Relaxed structures: Fd-3m ZrW2(111) on C2/m MnPS3(001)

4 cells of ZrW2(111) on 3 of MnPS3(001), with [1-10] along [010]; the film is strained by −3.0% and −3.0% in the plane and +2.1% along its normal. The learned potential PET-MAD placed the film on the substrate, for up to three pairs of terminations. DFT then relaxed up to 6 Å on each side of the interface, with the rest of the substrate held and the rest of the film rigid, and the same atoms of each slab alone.

The interface (18 Mn, 18 P, 54 S, 48 W and 24 Zr atoms), relaxed in r2SCAN+rVV10:
162
Lattice="0 10.4383 0 -9.0411 5.2192 0 0 0 43.2" pbc="T T F"
S -2.995 3.523 6.667
S -5.934 5.219 6.675
S -9.023 6.915 6.667
S -2.995 6.915 6.667
S -6.009 8.742 6.667
S -8.947 10.438 6.675
S -2.92 10.438 6.675
S -6.009 12.134 6.667
S -9.023 13.962 6.667
P -3.972 5.219 7.187
P -6.986 10.438 7.187
P -0.959 10.438 7.187
Mn -0.961 3.475 8.284
Mn -6.989 6.963 8.284
Mn -0.961 6.963 8.284
Mn -3.975 8.694 8.284
Mn -3.975 12.182 8.284
Mn -6.989 13.913 8.284
P -3.978 5.219 9.381
P -6.992 10.438 9.381
P -0.964 10.438 9.381
S -1.941 1.696 9.901
S -4.955 3.523 9.901
S -8.044 5.219 9.893
S -2.017 5.219 9.893
S -4.955 6.915 9.901
S -7.968 8.742 9.901
S -1.941 8.742 9.901
S -5.03 10.438 9.893
S -7.968 12.134 9.901
S -1.008 3.523 13.164
S -3.946 5.219 13.172
S -7.035 6.915 13.164
S -1.008 6.915 13.164
S -4.022 8.742 13.164
S -6.96 10.438 13.172
S -0.932 10.438 13.172
S -4.022 12.134 13.164
S -7.035 13.962 13.164
P -8.012 5.219 13.684
P -1.985 5.219 13.684
P -4.998 10.438 13.684
Mn -1.988 1.744 14.781
Mn -5.001 3.475 14.781
Mn -5.001 6.963 14.781
Mn -8.015 8.694 14.781
Mn -1.988 8.694 14.781
Mn -8.015 12.182 14.781
P -8.018 5.219 15.878
P -1.99 5.219 15.878
P -5.004 10.438 15.878
S -2.967 3.523 16.398
S -6.057 5.219 16.39
S -0.029 5.219 16.39
S -8.995 6.915 16.398
S -2.967 6.915 16.398
S -5.981 8.742 16.398
S -3.043 10.438 16.39
S -5.981 12.134 16.398
S -8.995 13.962 16.398
S -5.204 6.57 19.357
S -8.159 5.093 19.497
S -2.108 4.989 19.621
S -8.276 8.631 19.576
S -8.343 12.02 19.569
S -2.382 8.759 19.744
S -5.293 10.499 19.717
S -2.467 1.671 19.797
S -5.386 3.422 20.156
P -0.194 5.121 20.35
P -3.403 10.411 20.509
P -6.345 5.275 20.606
Mn -6.092 8.419 20.599
Mn -0.245 1.603 20.807
Mn -3.294 6.718 20.88
Mn -0.135 8.673 20.976
Mn -3.278 3.447 21.33
Mn -6.534 11.983 21.34
S -4.495 8.134 22.419
P -8.626 10.446 22.417
S -1.171 10.425 22.382
S -3.08 5.252 22.916
P -3.303 9.963 22.851
S -0.43 3.355 23.023
S -7.631 13.406 22.959
S -3.527 2.179 23.591
P -5.735 5.378 23.643
S -6.033 10.547 23.727
S -7.748 6.345 23.751
S -1.457 7.812 23.823
Zr -1.162 5.367 24.615
Zr -5.746 13.199 24.652
Zr -5.661 7.958 24.756
Zr -1.05 10.52 24.896
W -4.023 10.597 25.117
W -4.057 5.365 25.286
W -8.665 7.99 25.255
W -8.619 13.166 25.27
Zr -2.607 2.72 25.922
Zr -7.181 10.585 25.932
Zr -7.138 5.325 26.046
Zr -2.682 7.97 25.975
W -4.879 4.03 27.534
W -0.379 4.038 27.499
W -2.633 5.343 27.517
W -0.391 6.651 27.542
W -7.161 7.961 27.55
W -4.914 9.292 27.492
W -2.654 10.574 27.522
W -4.899 11.877 27.504
W -7.155 13.165 27.532
W -0.374 1.429 27.563
W -4.904 6.652 27.566
W -0.387 9.247 27.572
Zr -2.642 2.736 29.223
Zr -2.662 7.956 29.231
Zr -7.17 10.569 29.229
Zr -7.163 5.342 29.257
W -1.138 5.343 29.781
W -5.662 7.962 29.794
W -1.147 10.563 29.805
W -5.662 13.171 29.789
Zr -4.153 5.344 30.363
Zr -8.674 7.953 30.363
Zr -4.153 10.563 30.363
Zr -8.674 13.173 30.363
W -1.893 1.427 32.046
W -4.157 2.734 32.047
W -6.413 4.036 32.046
W -1.894 4.039 32.046
W -8.678 5.343 32.047
W -6.415 6.649 32.046
W -1.893 6.646 32.046
W -4.157 7.953 32.047
W -6.413 9.255 32.046
W -1.894 9.258 32.046
W -8.678 10.562 32.047
W -6.415 11.868 32.046
Zr -4.154 5.341 33.729
Zr -8.675 7.951 33.729
Zr -4.154 10.56 33.729
Zr -8.675 13.17 33.729
W -2.647 2.734 34.268
W -7.168 5.343 34.268
W -2.647 7.953 34.268
W -7.168 10.562 34.268
Zr -1.14 5.341 34.905
Zr -5.661 7.951 34.905
Zr -1.14 10.561 34.905
Zr -5.661 13.17 34.905
W -1.124 2.733 36.437
W -3.413 4.046 36.437
W -5.645 5.343 36.437
W -3.407 6.626 36.436
W -7.934 6.656 36.437
W -1.124 7.952 36.437
W -7.928 9.235 36.436
W -3.413 9.266 36.437
W -5.645 10.562 36.437
W -3.407 11.845 36.436
W -7.934 11.875 36.437
W -7.928 14.455 36.436

The strained slab of Fd-3m ZrW2(111) alone (48 W and 24 Zr atoms), relaxed in r2SCAN+rVV10:
72
Lattice="0 10.4383 0 -9.0411 5.2192 0 0 0 25.6" pbc="T T F"
Zr -1.264 5.26 6.979
Zr -5.785 7.869 6.979
Zr -1.265 10.479 6.979
Zr -5.785 13.088 6.979
W -4.277 5.257 7.459
W -8.797 7.866 7.459
W -4.277 10.476 7.459
W -8.797 13.085 7.459
Zr -2.767 2.642 8.059
Zr -7.288 5.251 8.059
Zr -2.767 7.861 8.059
Zr -7.288 10.47 8.059
W -0.511 1.339 9.682
W -5.032 3.948 9.681
W -0.511 3.953 9.681
W -2.767 5.256 9.681
W -5.031 6.562 9.681
W -0.511 6.558 9.681
W -7.287 7.865 9.681
W -5.032 9.168 9.681
W -0.511 9.172 9.681
W -2.767 10.475 9.681
W -5.031 11.781 9.681
W -7.287 13.085 9.681
Zr -2.769 2.645 11.359
Zr -7.29 5.254 11.359
Zr -2.769 7.864 11.359
Zr -7.29 10.473 11.359
W -1.261 5.251 11.924
W -5.782 7.861 11.924
W -1.261 10.47 11.924
W -5.782 13.08 11.924
Zr -4.274 5.252 12.494
Zr -8.795 7.861 12.494
Zr -4.274 10.471 12.494
Zr -8.795 13.081 12.494
W -2.014 1.335 14.178
W -4.278 2.642 14.178
W -6.534 3.944 14.178
W -2.015 3.947 14.177
W -8.798 5.251 14.178
W -6.536 6.557 14.177
W -2.014 6.554 14.178
W -4.278 7.861 14.178
W -6.534 9.163 14.178
W -2.015 9.166 14.177
W -8.798 10.47 14.178
W -6.536 11.776 14.177
Zr -4.275 5.249 15.86
Zr -8.796 7.859 15.86
Zr -4.275 10.468 15.86
Zr -8.796 13.078 15.86
W -2.768 2.642 16.399
W -7.289 5.251 16.399
W -2.768 7.861 16.399
W -7.289 10.47 16.399
Zr -1.261 5.249 17.036
Zr -5.782 7.859 17.036
Zr -1.261 10.469 17.036
Zr -5.782 13.078 17.036
W -1.245 2.641 18.569
W -3.534 3.954 18.568
W -5.766 5.251 18.569
W -3.528 6.534 18.567
W -8.055 6.564 18.568
W -1.245 7.86 18.569
W -8.049 9.143 18.567
W -3.534 9.174 18.568
W -5.766 10.47 18.569
W -8.055 11.783 18.568
W -3.528 11.753 18.567
W -8.049 14.363 18.567

The strained slab of Fd-3m ZrW2(111) alone (48 W and 24 Zr atoms), relaxed in r2SCAN+rVV10:
72
Lattice="0 10.4383 0 -9.0411 5.2192 0 0 0 25.6" pbc="T T F"
W -0.838 1.274 6.972
W -2.922 2.748 6.985
W -5.359 3.884 6.972
W -0.606 3.874 6.981
W -7.443 5.358 6.985
W -5.127 6.484 6.981
W -0.838 6.493 6.972
W -2.922 7.968 6.985
W -5.359 9.103 6.972
W -0.606 9.093 6.981
W -7.443 10.577 6.985
W -5.127 11.703 6.981
Zr -2.964 5.244 8.541
Zr -7.484 7.853 8.541
Zr -2.964 10.463 8.541
Zr -7.484 13.073 8.541
W -4.468 2.632 9.174
W -8.988 5.241 9.174
W -4.468 7.851 9.174
W -8.988 10.46 9.174
Zr -1.46 2.636 9.695
Zr -5.98 5.246 9.695
Zr -1.46 7.855 9.695
Zr -5.98 10.465 9.695
W -3.719 3.938 11.407
W -1.463 5.241 11.404
W -8.239 6.548 11.407
W -3.72 6.542 11.409
W -5.983 7.851 11.404
W -8.24 9.151 11.409
W -3.719 9.157 11.407
W -1.463 10.46 11.404
W -8.239 11.767 11.407
W -3.72 11.761 11.409
W -5.983 13.07 11.404
W -8.24 14.37 11.409
Zr -1.46 2.627 13.106
Zr -5.98 5.237 13.106
Zr -1.46 7.846 13.106
Zr -5.98 10.456 13.106
W -2.967 5.236 13.671
W -7.488 7.846 13.671
W -2.967 10.455 13.671
W -7.488 13.065 13.671
Zr -4.473 2.627 14.22
Zr -8.994 5.237 14.22
Zr -4.473 7.846 14.22
Zr -8.994 10.456 14.22
W -2.212 1.318 15.912
W -6.733 3.928 15.912
W -2.212 3.934 15.913
W -4.467 5.237 15.916
W -6.732 6.544 15.913
W -2.212 6.537 15.912
W -8.988 7.847 15.916
W -6.733 9.147 15.912
W -2.212 9.153 15.913
W -4.467 10.456 15.916
W -6.732 11.763 15.913
W -8.988 13.066 15.916
Zr -4.463 2.627 17.555
Zr -8.983 5.236 17.555
Zr -4.463 7.846 17.555
Zr -8.983 10.455 17.555
W -1.452 2.623 18.084
W -5.973 5.232 18.084
W -1.452 7.842 18.084
W -5.973 10.452 18.084
Zr -2.956 5.237 18.568
Zr -7.477 7.847 18.568
Zr -2.956 10.457 18.568
Zr -7.477 13.066 18.568

The interface (18 Mn, 18 P, 54 S, 48 W and 24 Zr atoms), relaxed in r2SCAN+rVV10:
162
Lattice="0 10.4383 0 -9.0411 5.2192 0 0 0 44.8" pbc="T T F"
S -2.995 3.523 6.726
S -5.934 5.219 6.734
S -9.023 6.915 6.726
S -2.995 6.915 6.726
S -6.009 8.742 6.726
S -8.947 10.438 6.734
S -2.92 10.438 6.734
S -6.009 12.134 6.726
S -9.023 13.962 6.726
P -3.972 5.219 7.246
P -6.986 10.438 7.246
P -0.959 10.438 7.246
Mn -0.961 3.475 8.343
Mn -6.989 6.963 8.343
Mn -0.961 6.963 8.343
Mn -3.975 8.694 8.343
Mn -3.975 12.182 8.343
Mn -6.989 13.913 8.343
P -3.978 5.219 9.441
P -6.992 10.438 9.441
P -0.964 10.438 9.441
S -1.941 1.696 9.96
S -4.955 3.523 9.96
S -8.044 5.219 9.953
S -2.017 5.219 9.953
S -4.955 6.915 9.96
S -7.968 8.742 9.96
S -1.941 8.742 9.96
S -5.03 10.438 9.953
S -7.968 12.134 9.96
S -1.008 3.523 13.223
S -3.946 5.219 13.231
S -7.035 6.915 13.223
S -1.008 6.915 13.223
S -4.022 8.742 13.223
S -6.96 10.438 13.231
S -0.932 10.438 13.231
S -4.022 12.134 13.223
S -7.035 13.962 13.223
P -8.012 5.219 13.743
P -1.985 5.219 13.743
P -4.998 10.438 13.743
Mn -1.988 1.744 14.84
Mn -5.001 3.475 14.84
Mn -5.001 6.963 14.84
Mn -8.015 8.694 14.84
Mn -1.988 8.694 14.84
Mn -8.015 12.182 14.84
P -8.018 5.219 15.937
P -1.99 5.219 15.937
P -5.004 10.438 15.937
S -6.057 5.219 16.449
S -0.029 5.219 16.449
S -3.043 10.438 16.449
S -2.967 3.523 16.457
S -8.995 6.915 16.457
S -2.967 6.915 16.457
S -5.981 8.742 16.457
S -5.981 12.134 16.457
S -8.995 13.962 16.457
S -2.063 8.682 19.671
S -5.033 10.34 19.694
S -2.109 1.633 19.758
S -5.113 3.447 19.824
S -8.051 5.107 19.834
S -1.996 5.107 19.83
S -5.12 6.875 19.842
S -8.202 8.656 19.941
S -8.217 11.974 19.885
P -3.072 10.341 20.22
P -6.077 5.162 20.308
P -0.128 5.12 20.884
Mn -6.212 11.971 21.242
Mn -0.064 1.663 21.287
Mn -3.013 3.476 21.308
Mn -2.911 6.851 21.283
Mn -0.11 8.498 21.348
Mn -6.189 8.704 21.322
P -3.084 10.309 22.438
P -6.068 5.138 22.518
S -7.065 10.346 22.837
S -1.137 7.037 22.942
S -4.121 12.01 22.903
S -4.089 5.194 23.031
S -4.074 8.612 22.991
S -1.145 10.473 22.999
S -7.004 13.79 22.955
S -1.242 3.278 23.198
S -7.195 6.667 23.235
P -1.37 4.616 24.892
Zr -2.74 6.997 24.943
Zr -2.681 1.996 25.123
Zr -7.322 9.801 25.214
Zr -7.38 4.559 25.264
W -0.542 0.626 26.829
W -5.076 3.232 26.796
W -0.503 3.194 26.847
W -2.873 4.486 26.819
W -5.056 5.818 26.792
W -0.491 5.867 26.83
W -7.328 7.156 26.807
W -0.557 8.419 26.768
W -5.038 8.463 26.773
W -2.816 9.737 26.766
W -5.028 11.024 26.776
W -7.326 12.374 26.82
Zr -2.8 7.119 28.419
Zr -2.802 1.912 28.46
Zr -7.33 4.527 28.485
Zr -7.309 9.742 28.478
W -1.302 4.526 29.041
W -5.81 7.132 29.036
W -1.302 9.734 29.04
W -5.813 12.343 29.044
Zr -4.315 4.516 29.59
Zr -8.828 7.128 29.6
Zr -4.305 9.731 29.578
Zr -8.832 12.35 29.589
W -2.05 3.211 31.282
W -6.571 5.821 31.282
W -2.05 5.822 31.281
W -4.311 7.127 31.282
W -6.571 8.432 31.281
W -2.05 8.431 31.282
W -8.832 9.736 31.282
W -6.571 11.04 31.282
W -2.05 11.041 31.281
W -4.311 12.346 31.282
W -6.571 13.651 31.281
W -8.832 14.955 31.282
Zr -4.311 4.515 32.963
Zr -8.832 7.124 32.963
Zr -4.311 9.734 32.963
Zr -8.832 12.344 32.963
W -2.804 1.906 33.521
W -7.324 4.516 33.521
W -2.804 7.125 33.521
W -7.324 9.735 33.521
Zr -1.297 4.515 34.078
Zr -5.817 7.125 34.078
Zr -1.297 9.734 34.078
Zr -5.817 12.344 34.078
W -1.308 1.907 35.77
W -3.555 3.202 35.766
W -5.829 4.517 35.77
W -8.076 5.811 35.766
W -3.556 5.827 35.769
W -1.308 7.127 35.77
W -8.076 8.437 35.769
W -3.555 8.421 35.766
W -5.829 9.736 35.77
W -8.076 11.031 35.766
W -3.556 11.047 35.769
W -8.076 13.656 35.769
Zr -1.305 4.516 37.345
Zr -5.825 7.125 37.345
Zr -1.305 9.735 37.345
Zr -5.825 12.345 37.345
W -4.316 4.518 37.816
W -8.837 7.127 37.816
W -4.316 9.737 37.816
W -8.837 12.346 37.816

The strained slab of Fd-3m ZrW2(111) alone (48 W and 24 Zr atoms), relaxed in r2SCAN+rVV10:
72
Lattice="0 10.4383 0 -9.0411 5.2192 0 0 0 25.6" pbc="T T F"
Zr -2.917 1.776 6.532
Zr -7.438 4.386 6.532
Zr -2.917 6.995 6.532
Zr -7.438 9.605 6.532
W -0.656 0.496 8.004
W -5.177 3.105 8.004
W -0.654 3.077 7.995
W -2.938 4.397 8.002
W -5.175 5.686 7.995
W -0.656 5.715 8.004
W -7.458 7.007 8.002
W -5.177 8.324 8.004
W -0.654 8.296 7.995
W -2.938 9.617 8.002
W -5.175 10.906 7.995
W -7.458 12.226 8.002
Zr -2.928 1.794 9.682
Zr -7.449 4.404 9.682
Zr -2.928 7.013 9.682
Zr -7.449 9.623 9.682
W -1.424 4.406 10.261
W -5.944 7.016 10.261
W -1.424 9.625 10.261
W -5.944 12.235 10.261
Zr -4.434 4.402 10.798
Zr -8.955 7.011 10.798
Zr -4.434 9.621 10.798
Zr -8.955 12.231 10.798
W -2.172 3.094 12.496
W -6.693 5.704 12.496
W -2.172 5.705 12.495
W -4.433 7.01 12.495
W -6.693 8.315 12.495
W -2.172 8.313 12.496
W -8.954 9.619 12.495
W -6.693 10.923 12.496
W -2.172 10.924 12.495
W -4.433 12.229 12.495
W -6.693 13.534 12.495
W -8.954 14.838 12.495
Zr -4.433 4.398 14.177
Zr -8.954 7.007 14.177
Zr -4.433 9.617 14.177
Zr -8.954 12.226 14.177
W -2.926 1.789 14.735
W -7.446 4.399 14.735
W -2.926 7.008 14.735
W -7.446 9.618 14.735
Zr -1.419 4.398 15.292
Zr -5.939 7.008 15.292
Zr -1.419 9.617 15.292
Zr -5.939 12.227 15.292
W -1.43 1.79 16.984
W -3.677 3.085 16.98
W -5.951 4.4 16.984
W -8.198 5.694 16.98
W -3.678 5.71 16.983
W -1.43 7.009 16.984
W -8.198 8.32 16.983
W -3.677 8.304 16.98
W -5.951 9.619 16.984
W -8.198 10.914 16.98
W -3.678 10.93 16.983
W -8.198 13.539 16.983
Zr -1.427 4.399 18.558
Zr -5.947 7.008 18.558
Zr -1.427 9.618 18.558
Zr -5.947 12.227 18.558
W -4.438 4.401 19.03
W -8.959 7.01 19.03
W -4.438 9.62 19.03
W -8.959 12.229 19.03
